Relaxed structures: P4/mmm TiAlN2(001) [rock salt (100)] on P-6m2 InSe(0001)

5 cells of TiAlN2(001) on 3 of InSe(0001), with [110] along [11-20]; the film is strained by +1.2% and −2.6% in the plane and +0.9% along its normal. The learned potential PET-MAD placed the film on the substrate, for up to three pairs of terminations. DFT then relaxed up to 6 Å on each side of the interface, with the rest of the substrate held and the rest of the film rigid, and the same atoms of each slab alone.

The interface (15 Al, 24 In, 30 N, 24 Se and 15 Ti atoms), relaxed in r2SCAN+rVV10:
108
Lattice="4.026 0 0 -2.013 10.4598 0 0 0 57.6" pbc="T T F"
Se 0.005 0.007 6.696
Se 2.018 3.493 6.696
Se 0.005 6.98 6.696
In 0.005 2.331 7.968
In 2.018 5.817 7.968
In 0.005 9.304 7.968
In 0 2.324 10.757
In 2.013 5.811 10.757
In 0 9.298 10.757
Se 0 0 12.025
Se 2.013 3.487 12.025
Se 0 6.973 12.025
Se 2.013 1.162 15.146
Se 0 4.649 15.146
Se 2.013 8.135 15.146
In 0 0 16.415
In 2.013 3.487 16.415
In 0 6.973 16.415
In 0 0 19.202
In 2.013 3.487 19.202
In 0 6.973 19.202
Se 2.013 1.162 20.47
Se 0 4.649 20.47
Se 2.013 8.135 20.47
Se 0 0 23.592
Se 2.013 3.487 23.592
Se 0 6.973 23.592
In 0 2.324 24.86
In 2.013 5.811 24.86
In 0 9.298 24.86
In 0 2.324 27.648
In 2.013 5.811 27.648
In 0 9.298 27.648
Se 0 0 28.915
Se 2.013 3.487 28.915
Se 0 6.973 28.915
Se 2.013 1.162 32.037
Se 0 4.649 32.037
Se 2.013 8.135 32.037
In 0.004 0.012 33.251
In 0.009 6.926 33.291
In 1.927 3.489 33.437
In -0.575 3.156 35.901
In -1.775 10.355 36.02
In 0.404 6.718 36.143
Se 2.242 0.903 37.423
Se 1.367 4.531 37.422
Se 2.356 8.056 37.37
Ti 1.913 0.21 40.101
Ti 1.865 4.391 40.105
Ti 1.911 8.545 40.111
N 3.925 0.196 40.206
Ti -0.127 2.287 40.209
Ti -0.127 6.467 40.219
N -0.1 8.56 40.207
N 1.884 2.304 40.255
N -0.152 4.379 40.271
N 1.885 6.465 40.255
Al 3.911 0.174 42.226
Al -0.115 8.58 42.229
N 1.896 0.187 42.256
N -0.126 2.277 42.268
Al 1.887 2.287 42.254
Al -0.133 4.373 42.258
N 1.881 4.377 42.279
N -0.125 6.477 42.272
Al 1.888 6.466 42.259
N 1.897 8.565 42.255
Ti 1.893 0.184 44.361
N 3.905 0.189 44.377
Ti -0.125 2.279 44.362
N 1.888 2.28 44.379
N -0.127 4.373 44.38
Ti 1.886 4.375 44.368
Ti -0.124 6.469 44.361
N 1.889 6.468 44.38
N -0.122 8.559 44.378
Ti 1.891 8.563 44.361
N 1.889 0.189 46.474
Al 3.902 0.189 46.474
N -0.124 2.281 46.474
Al 1.889 2.281 46.474
Al -0.124 4.373 46.474
N 1.889 4.373 46.474
N -0.124 6.465 46.474
Al 1.889 6.465 46.474
Al -0.124 8.557 46.474
N 1.889 8.557 46.474
Ti 1.889 0.187 48.569
N 3.902 0.189 48.565
Ti -0.124 2.28 48.569
N 1.889 2.28 48.565
N -0.124 4.372 48.565
Ti 1.889 4.371 48.569
Ti -0.124 6.463 48.569
N 1.889 6.464 48.565
N -0.124 8.556 48.565
Ti 1.889 8.555 48.569
N 1.886 0.189 50.742
Al 3.902 0.191 50.655
N -0.127 2.28 50.742
Al 1.889 2.283 50.655
Al -0.124 4.375 50.655
N 1.886 4.372 50.742
N -0.127 6.464 50.742
Al 1.889 6.467 50.655
Al -0.124 8.559 50.655
N 1.886 8.556 50.742

The strained slab of P4/mmm TiAlN2(001) [rock salt (100)] alone (15 Al, 30 N and 15 Ti atoms), relaxed in r2SCAN+rVV10:
60
Lattice="4.026 0 0 -2.013 10.4598 0 0 0 24" pbc="T T F"
Ti 1.919 0.104 6.749
N 3.933 0.105 6.696
Ti -0.094 2.196 6.749
N 1.92 2.197 6.696
N -0.093 4.288 6.696
Ti 1.919 4.288 6.749
Ti -0.094 6.38 6.749
N 1.92 6.38 6.696
N -0.093 8.473 6.696
Ti 1.919 8.472 6.749
N 1.92 0.104 8.783
Al 3.933 0.105 8.796
N -0.093 2.197 8.783
Al 1.92 2.197 8.796
Al -0.093 4.288 8.796
N 1.919 4.289 8.783
N -0.094 6.38 8.783
Al 1.919 6.38 8.796
Al -0.093 8.472 8.796
N 1.919 8.472 8.783
Ti 1.919 0.105 10.893
N 3.932 0.105 10.887
Ti -0.094 2.197 10.893
N 1.919 2.197 10.887
N -0.094 4.288 10.887
Ti 1.919 4.289 10.893
Ti -0.094 6.38 10.893
N 1.919 6.38 10.887
N -0.094 8.472 10.887
Ti 1.919 8.473 10.893
N 1.919 0.105 12.993
Al 3.932 0.105 12.993
N -0.094 2.196 12.993
Al 1.919 2.196 12.993
Al -0.094 4.288 12.993
N 1.919 4.288 12.993
N -0.094 6.38 12.993
Al 1.919 6.38 12.993
Al -0.094 8.472 12.993
N 1.919 8.472 12.993
Ti 1.919 0.103 15.089
N 3.932 0.104 15.084
Ti -0.094 2.195 15.089
N 1.919 2.196 15.084
N -0.094 4.288 15.084
Ti 1.919 4.287 15.089
Ti -0.094 6.379 15.089
N 1.919 6.38 15.084
N -0.094 8.472 15.084
Ti 1.919 8.471 15.089
Al 3.932 0.106 17.174
Al 1.919 2.198 17.174
Al -0.094 4.29 17.174
Al 1.919 6.382 17.174
Al -0.094 8.474 17.174
N 1.916 0.104 17.262
N -0.097 2.196 17.262
N 1.916 4.288 17.262
N -0.097 6.38 17.262
N 1.916 8.472 17.262

The interface (15 Al, 24 In, 30 N, 24 Se and 15 Ti atoms), relaxed in r2SCAN+rVV10:
108
Lattice="4.026 0 0 -2.013 10.4598 0 0 0 57.6" pbc="T T F"
Se 0.005 0.007 6.755
Se 2.018 3.493 6.755
Se 0.005 6.98 6.755
In 0.005 2.331 8.026
In 2.018 5.817 8.026
In 0.005 9.304 8.026
In 0 2.324 10.816
In 2.013 5.811 10.816
In 0 9.298 10.816
Se 0 0 12.083
Se 2.013 3.487 12.083
Se 0 6.973 12.083
Se 2.013 1.162 15.205
Se 0 4.649 15.205
Se 2.013 8.135 15.205
In 0 0 16.473
In 2.013 3.487 16.473
In 0 6.973 16.473
In 0 0 19.261
In 2.013 3.487 19.261
In 0 6.973 19.261
Se 2.013 1.162 20.529
Se 0 4.649 20.529
Se 2.013 8.135 20.529
Se 0 0 23.65
Se 2.013 3.487 23.65
Se 0 6.973 23.65
In 0 2.324 24.918
In 2.013 5.811 24.918
In 0 9.298 24.918
In 0 2.324 27.706
In 2.013 5.811 27.706
In 0 9.298 27.706
Se 0 0 28.974
Se 2.013 3.487 28.974
Se 0 6.973 28.974
Se 2.013 1.162 32.096
Se 0 4.649 32.096
Se 2.013 8.135 32.096
In 2.013 3.486 33.338
In -0.001 6.985 33.334
In 4.022 -0.001 33.361
In 0.09 0.008 36.14
In 2.048 3.458 36.121
In 0.062 6.879 36.1
Se 2.062 8.1 37.309
Se 2.09 1.207 37.478
Se 0.029 4.522 37.485
Al 2.047 1.833 40.293
Al 0.031 3.998 40.267
N 2.044 3.994 40.347
N 0.034 1.839 40.352
N 0.031 6.114 40.397
N 0.032 10.188 40.405
Al 2.044 6.092 40.475
Al 0.031 8.152 40.495
N 2.044 8.153 40.471
Al 2.045 10.21 40.483
Ti 0.032 1.895 42.478
N 2.045 1.875 42.511
Ti 2.045 3.948 42.473
N 0.032 3.965 42.514
Ti 0.031 6.042 42.534
N 2.044 6.051 42.543
N 2.044 10.249 42.55
Ti 0.031 10.255 42.54
N 0.031 8.149 42.583
Ti 2.044 8.15 42.566
N 0.031 1.88 44.639
Al 2.044 1.886 44.626
Al 0.031 3.956 44.625
N 2.044 3.961 44.639
Al 2.044 6.038 44.639
Al 0.031 8.149 44.648
Al 2.044 10.261 44.64
N 0.031 6.047 44.654
N 2.044 8.149 44.668
N 0.031 10.253 44.656
Ti 0.031 1.874 46.754
N 2.044 1.874 46.754
N 0.031 3.966 46.754
Ti 2.044 3.966 46.754
Ti 0.031 6.058 46.754
N 2.044 6.058 46.754
N 0.031 8.15 46.754
Ti 2.044 8.15 46.754
Ti 0.031 10.242 46.754
N 2.044 10.242 46.754
N 0.03 1.875 48.843
Al 2.044 1.875 48.844
Al 0.031 3.967 48.844
N 2.043 3.966 48.843
N 0.03 6.058 48.843
Al 2.044 6.059 48.844
Al 0.031 8.15 48.844
N 2.043 8.15 48.843
N 0.03 10.242 48.843
Al 2.044 10.242 48.844
Ti 0.03 1.873 50.86
N 2.044 1.874 50.915
N 0.031 3.966 50.915
Ti 2.043 3.965 50.86
Ti 0.03 6.057 50.86
N 2.044 6.058 50.915
N 0.031 8.15 50.915
Ti 2.043 8.149 50.86
Ti 0.03 10.241 50.86
N 2.044 10.242 50.915

The strained slab of P4/mmm TiAlN2(001) [rock salt (100)] alone (15 Al, 30 N and 15 Ti atoms), relaxed in r2SCAN+rVV10:
60
Lattice="4.026 0 0 -2.013 10.4598 0 0 0 24" pbc="T T F"
N 0.03 1.879 6.706
N 2.042 3.971 6.706
N 0.029 6.063 6.706
N 2.042 8.155 6.706
N 0.029 10.247 6.706
Al 2.042 1.879 6.813
Al 0.029 3.971 6.813
Al 2.042 6.063 6.813
Al 0.029 8.155 6.813
Al 2.042 10.247 6.813
Ti 0.029 1.879 8.88
N 2.042 1.879 8.877
N 0.029 3.971 8.877
Ti 2.042 3.971 8.88
Ti 0.029 6.063 8.88
N 2.042 6.063 8.877
N 0.029 8.155 8.877
Ti 2.042 8.155 8.88
Ti 0.029 10.247 8.88
N 2.042 10.247 8.877
N 0.029 1.879 10.996
Al 2.042 1.879 10.988
Al 0.029 3.971 10.988
N 2.042 3.971 10.996
N 0.029 6.063 10.996
Al 2.042 6.063 10.988
Al 0.029 8.155 10.988
N 2.042 8.155 10.996
N 0.029 10.247 10.996
Al 2.042 10.247 10.988
Ti 0.029 1.879 13.099
N 2.042 1.879 13.099
N 0.029 3.971 13.099
Ti 2.042 3.971 13.099
Ti 0.029 6.063 13.099
N 2.042 6.063 13.099
N 0.029 8.155 13.099
Ti 2.042 8.155 13.099
Ti 0.029 10.247 13.099
N 2.042 10.247 13.099
N 0.028 1.88 15.188
Al 2.042 1.88 15.188
Al 0.029 3.972 15.188
N 2.041 3.972 15.188
N 0.028 6.064 15.188
Al 2.042 6.064 15.188
Al 0.029 8.156 15.188
N 2.041 8.156 15.188
N 0.028 10.248 15.188
Al 2.042 10.248 15.188
Ti 0.028 1.878 17.205
Ti 2.041 3.97 17.205
Ti 0.028 6.062 17.205
Ti 2.041 8.154 17.205
Ti 0.028 10.246 17.205
N 2.042 1.879 17.26
N 0.029 3.971 17.26
N 2.042 6.063 17.26
N 0.029 8.155 17.26
N 2.042 10.247 17.26
